Relaxed structures: Fm-3m Ir(100) on I4/mmm Ba2ZnN2(001)

5 cells of Ir(100) on 2 of Ba2ZnN2(001), with [031] along [1-10]; the film is strained by −3.2% and −3.2% in the plane and +2.4% along its normal. The learned potential PET-MAD placed the film on the substrate, for up to three pairs of terminations. DFT then relaxed up to 6 Å on each side of the interface, with the rest of the substrate held and the rest of the film rigid, and the same atoms of each slab alone.

The interface (Ba16Ir35N16Zn8), relaxed in r2SCAN+rVV10:
75
Lattice="4.1458 4.1458 0 -4.1458 4.1458 0 0 0 51.84" pbc="T T F"
Ba -4.135 4.144 6.679
Ba 0.011 4.144 6.679
N -2.063 2.071 7.066
N -2.063 6.216 7.066
Zn -2.07 2.073 8.872
Zn -2.07 6.219 8.872
N -2.077 2.079 10.689
N 2.069 2.079 10.689
Ba -0.003 4.145 10.83
Ba 4.143 4.145 10.83
Ba -2.073 2.073 13.264
Ba 2.073 2.073 13.264
N 0 0 13.445
N 0 4.146 13.445
Zn 0 0 15.27
Zn 0 4.146 15.27
N 0 0 17.094
N 0 4.146 17.094
Ba -2.073 2.073 17.276
Ba 2.073 2.073 17.276
Ba 0 0 19.721
Ba 0 4.146 19.721
N -2.073 2.073 19.902
N 2.073 2.073 19.902
Zn -2.073 2.073 21.727
Zn 2.073 2.073 21.727
N -2.073 2.073 23.551
N 2.073 2.073 23.551
Ba 0 0 23.733
Ba 0 4.146 23.733
Ba -2.087 2.094 26.238
Ba 2.056 2.096 26.238
N 0.04 4.055 26.27
N 0.025 8.212 26.296
Zn -0.075 0.136 28.103
Zn -0.074 4.292 28.07
N -0.251 0.587 29.816
N -0.275 4.722 29.778
Ba -2.236 2.338 30.457
Ba 1.898 2.306 30.462
Ir -0.283 0.49 33.526
Ir 0.544 2.981 33.562
Ir -1.94 3.81 33.564
Ir 1.373 5.465 33.574
Ir -1.11 6.293 33.575
Ir -1.112 2.144 35.455
Ir 2.209 3.807 35.458
Ir -0.285 4.635 35.468
Ir -2.776 5.468 35.456
Ir 0.549 7.13 35.459
Ir -0.284 0.491 37.436
Ir 0.547 2.978 37.434
Ir -1.941 3.807 37.433
Ir 1.375 5.467 37.433
Ir -1.113 6.295 37.434
Ir -1.113 2.15 39.405
Ir 2.204 3.808 39.405
Ir -0.283 4.637 39.405
Ir -2.771 5.466 39.405
Ir 0.546 7.125 39.405
Ir -0.283 0.489 41.376
Ir 0.546 2.977 41.376
Ir -1.942 3.806 41.376
Ir 1.375 5.464 41.376
Ir -1.112 6.293 41.376
Ir -1.111 2.147 43.338
Ir 2.205 3.805 43.338
Ir -0.282 4.634 43.338
Ir -2.77 5.463 43.338
Ir 0.547 7.121 43.338
Ir -0.28 0.487 45.233
Ir 0.549 2.974 45.233
Ir -1.938 3.803 45.233
Ir 1.378 5.462 45.233
Ir -1.109 6.291 45.233

The strained slab of Fm-3m Ir(100) alone (Ir35), relaxed in r2SCAN+rVV10:
35
Lattice="4.1458 4.1458 0 -4.1458 4.1458 0 0 0 25.6" pbc="T T F"
Ir -0.284 0.487 6.973
Ir 0.545 2.975 6.974
Ir -1.943 3.804 6.973
Ir 1.374 5.462 6.973
Ir -1.114 6.291 6.973
Ir -1.115 2.147 8.867
Ir 2.201 3.805 8.867
Ir -0.286 4.635 8.867
Ir -2.774 5.464 8.867
Ir 0.543 7.122 8.866
Ir -0.287 0.49 10.83
Ir 0.542 2.977 10.831
Ir -1.945 3.807 10.83
Ir 1.371 5.465 10.831
Ir -1.116 6.294 10.831
Ir -1.117 2.15 12.8
Ir 2.2 3.809 12.8
Ir -0.288 4.638 12.8
Ir -2.775 5.467 12.8
Ir 0.542 7.125 12.8
Ir -0.287 0.49 14.771
Ir 0.542 2.978 14.771
Ir -1.946 3.807 14.771
Ir 1.371 5.465 14.771
Ir -1.116 6.294 14.771
Ir -1.115 2.147 16.733
Ir 2.201 3.806 16.733
Ir -0.286 4.635 16.733
Ir -2.774 5.464 16.733
Ir 0.543 7.122 16.733
Ir -0.284 0.487 18.627
Ir 0.545 2.975 18.627
Ir -1.943 3.804 18.627
Ir 1.374 5.462 18.627
Ir -1.113 6.292 18.627
